Relaxed crystal structures

Rb2Li5B7O14 (Ama2), relaxed in r2SCAN:
{"group": "Ama2", "cell": {"a": 20.644, "b": 13.455, "c": 4.399}, "sites": [["Rb", "8c", 0.1551, 0.1941, 0], ["Li", "4b", 0.25, 0.3366, 0.5041], ["Li", "8c", 0.0113, 0.0839, 0.9862], ["Li", "8c", 0.0628, 0.4842, 0.9827], ["B", "4b", 0.25, 0.0983, 0.4981], ["B", "8c", 0.0065, 0.1996, 0.5087], ["B", "8c", 0.1263, 0.431, 0.5105], ["B", "8c", 0.1895, 0.4366, 0.0067], ["O", "4b", 0.25, 0.1976, 0.4957], ["O", "4b", 0.25, 0.3916, 0.9081], ["O", "8c", 0.0078, 0.218, 0.8262], ["O", "8c", 0.0185, 0.1091, 0.4118], ["O", "8c", 0.072, 0.4785, 0.42], ["O", "8c", 0.1334, 0.4051, 0.8174], ["O", "8c", 0.1758, 0.4016, 0.3212], ["O", "8c", 0.1919, 0.046, 0.4987]]}

LiPO2F2 (P42mc), relaxed in r2SCAN:
{"group": "P4_2mc", "cell": {"a": 5.552, "c": 5.201}, "sites": [["Li", "2a", 0, 0, 0], ["P", "2c", 0, 0.5, 0.3795], ["O", "4d", 0.2639, 0, 0.7459], ["F", "4e", 0.2125, 0.5, 0.5733]]}

Li2B2O3F2 (Ccc2), relaxed in r2SCAN:
{"group": "Ccc2", "cell": {"a": 5.572, "b": 14.047, "c": 4.318}, "sites": [["Li", "8d", 0.3336, 0.0654, 0.988], ["B", "8d", 0.1026, 0.1794, 0.5327], ["F", "8d", 0.3289, 0.0684, 0.4273], ["O", "8d", 0.0889, 0.1538, 0.845], ["O", "4c", 0.25, 0.25, 0.4272]]}

Li2B2O3F2 (R32), relaxed in r2SCAN:
{"group": "R32", "cell": {"a": 4.366, "c": 14.951}, "sites": [["Li", "6c", 0, 0, 0.0844], ["F", "6c", 0, 0, 0.2079], ["B", "6c", 0, 0, 0.3088], ["O", "9d", 0.3616, 0, 0]]}

LiSO3F (P63), relaxed in r2SCAN:
{"group": "P6_3", "cell": {"a": 5.365, "c": 8.78}, "sites": [["S", "2b", "1/3", "2/3", 0.288], ["F", "2b", "1/3", "2/3", 0.4722], ["Li", "2b", "1/3", "2/3", 0.7027], ["O", "6c", 0.3864, 0.4357, 0.253]]}
